Relaxed crystal structures

BaV3O8 (P21/m), relaxed in HSE06:
{"group": "P2_1/m", "cell": {"a": 7.456, "b": 5.526, "c": 8.306, "beta": 107.29}, "sites": [["Ba", "2e", 0.2164, 0.25, 0.3949], ["V", "2e", 0.0667, 0.25, 0.8612], ["V", "2e", 0.5833, 0.25, 0.8165], ["V", "2e", 0.7091, 0.25, 0.2798], ["O", "2e", 0.1598, 0.25, 0.0627], ["O", "2e", 0.5729, 0.25, 0.0081], ["O", "2e", 0.8145, 0.25, 0.8058], ["O", "2e", 0.8261, 0.25, 0.4781], ["O", "4f", 0.1296, 0.5014, 0.7744], ["O", "4f", 0.4747, 0.0028, 0.7035]]}

Ba2PaVO6 (Fm-3m), relaxed in HSE06:
{"group": "Fm-3m", "cell": {"a": 8.388}, "sites": [["Ba", "8c", 0.25, 0.25, 0.25], ["Pa", "4a", 0, 0, 0], ["V", "4b", 0.5, 0.5, 0.5], ["O", "24e", 0.2574, 0, 0]]}

ThVO4 (I41/amd), relaxed in HSE06:
{"group": "I4_1/amd", "origin": 2, "cell": {"a": 7.268, "c": 6.589}, "sites": [["Th", "4a", 0, 0.75, 0.125], ["V", "4b", 0, 0.25, 0.375], ["O", "16h", 0, 0.0713, 0.1906]]}

ThVO4 (I41/amd), relaxed in r2SCANh:
{"group": "I4_1/amd", "origin": 2, "cell": {"a": 7.266, "c": 6.607}, "sites": [["Th", "4a", 0, 0.75, 0.125], ["V", "4b", 0, 0.25, 0.375], ["O", "16h", 0, 0.0709, 0.191]]}

ThVO3N (C2/m), relaxed in HSE06:
{"group": "I2/m", "cell": {"a": 7.369, "b": 7.299, "c": 6.463, "beta": 91.61}, "sites": [["Th", "4i", 0.7517, 0, 0.1235], ["V", "4i", 0.2539, 0, 0.3716], ["N", "4i", 0.0783, 0, 0.2078], ["O", "4i", 0.4312, 0, 0.1964], ["O", "8j", 0.2498, 0.1804, 0.5535]]}

CsVWO6 (Ima2), relaxed in HSE06:
{"group": "Ima2", "cell": {"a": 7.177, "b": 9.976, "c": 7.46}, "sites": [["Cs", "4b", 0.25, 0.376, 0], ["V", "4b", 0.25, 0.7578, 0.7604], ["W", "4a", 0, 0, -0.0126], ["O", "4b", 0.25, 0.6852, -0.0467], ["O", "4b", 0.25, 0.0652, -0.04], ["O", "8c", 0.431, 0.8725, 0.7838], ["O", "8c", 0.431, 0.8743, 0.1445]]}

CsVWO6 (Cc), relaxed in HSE06:
{"group": "Ia", "cell": {"a": 7.192, "b": 10.014, "c": 7.363, "beta": 91.78}, "sites": [["Cs", "4a", 0.25, 0.3787, 0], ["V", "4a", 0.2236, 0.7454, 0.7652], ["W", "4a", 0.0092, 0.0199, -0.0125], ["O", "4a", 0.2471, 0.6842, -0.0322], ["O", "4a", 0.2596, 0.0651, -0.021], ["O", "4a", 0.4329, 0.874, 0.7987], ["O", "4a", 0.0707, 0.8727, 0.7943], ["O", "4a", 0.4443, 0.8707, 0.1631], ["O", "4a", 0.077, 0.8749, 0.1578]]}

PrVO4 (I41/amd), relaxed in HSE06:
{"group": "I4_1/amd", "origin": 2, "cell": {"a": 7.412, "c": 6.455}, "sites": [["Pr", "4a", 0, 0.75, 0.125], ["V", "4b", 0, 0.25, 0.375], ["O", "16h", 0, 0.0729, 0.2081]]}

ThVO4 (I41/a), relaxed in HSE06:
{"group": "I4_1/a", "origin": 2, "cell": {"a": 5.198, "c": 11.447}, "sites": [["Th", "4b", 0, 0.25, 0.625], ["V", "4a", 0, 0.25, 0.125], ["O", "16f", 0.1512, -0.0101, 0.2022]]}

ThVO4 (P21/c), relaxed in HSE06:
{"group": "P2_1/n", "cell": {"a": 7.022, "b": 7.008, "c": 6.765, "beta": 110.41}, "sites": [["Th", "4e", 0.2884, 0.1507, 0.1095], ["V", "4e", 0.2928, 0.1737, 0.6101], ["O", "4e", 0.2533, -0.0066, 0.4104], ["O", "4e", 0.4037, 0.3428, 0.4923], ["O", "4e", 0.4984, 0.1252, 0.8502], ["O", "4e", 0.1223, 0.2168, 0.7477]]}

ThVO4 (Cmc21), relaxed in HSE06:
{"group": "Cmc2_1", "cell": {"a": 3.873, "b": 13.981, "c": 5.288}, "sites": [["Th", "4a", 0, 0.1655, 0.1788], ["V", "4a", 0, 0.4169, 0.2225], ["O", "4a", 0, 0.2995, 0.4423], ["O", "4a", 0, 0.331, 0.9518], ["O", "4a", 0, 0.47, 0.5883], ["O", "4a", 0, 0.906, 0.256]]}
